Relaxed surfaces of MgIr2Si2 (I4/mmm)

Miller indices refer to the conventional cell with roughly a = 4.0 Å, c = 9.4 Å. A slab's termination, or an adsorbate's site, needn't be the most stable one. Unless it was free, the lattice is the bulk crystal's, which may come from another functional.

A (001) slab (12 Ir, 6 Mg and 12 Si atoms), relaxed in r2SCAN:
30
Lattice="5.7388 0 0 0 5.7388 0 0 0 28.6561" pbc="T T F"
Mg 0 0 7.683
Si 2.869 0 8.298
Si 0 2.869 8.303
Ir 1.439 1.438 9.57
Ir 4.3 1.438 9.57
Ir 1.439 4.301 9.57
Ir 4.3 4.301 9.57
Si 0 0 10.791
Si 2.869 2.869 10.782
Mg 2.869 0 12.004
Mg 0 2.869 12.015
Si 0 0 13.094
Si 2.869 2.869 13.096
Ir 1.436 1.435 14.328
Ir 4.303 1.435 14.328
Ir 1.436 4.304 14.328
Ir 4.303 4.304 14.328
Si 2.869 0 15.56
Si 0 2.869 15.562
Mg 0 0 16.641
Mg 2.869 2.869 16.652
Si 2.869 0 17.874
Si 0 2.869 17.865
Ir 1.439 1.431 19.086
Ir 4.3 1.431 19.086
Ir 1.439 4.308 19.086
Ir 4.3 4.308 19.086
Si 0 0 20.353
Si 2.869 2.869 20.358
Mg 0 2.869 20.973

A (001) slab (6 Ir, 3 Mg and 6 Si atoms), relaxed in r2SCAN with the first 5 atoms held:
15
Lattice="4.058 0 0 0 4.058 0 0 0 27.4962" pbc="T T F"
Mg 2.029 2.029 11.939
Si 0 0 13.099
Ir 2.029 0 14.328
Ir 0 2.029 14.328
Si 2.029 2.029 15.558
Mg 0 0 7.596
Si 2.029 2.029 8.156
Ir 2.029 0 9.521
Ir 0 2.029 9.521
Si 0 0 10.769
Mg 0 0 16.721
Si 2.029 2.029 17.864
Ir 2.029 0 19.028
Ir 0 2.029 19.028
Si 0 0 20.241
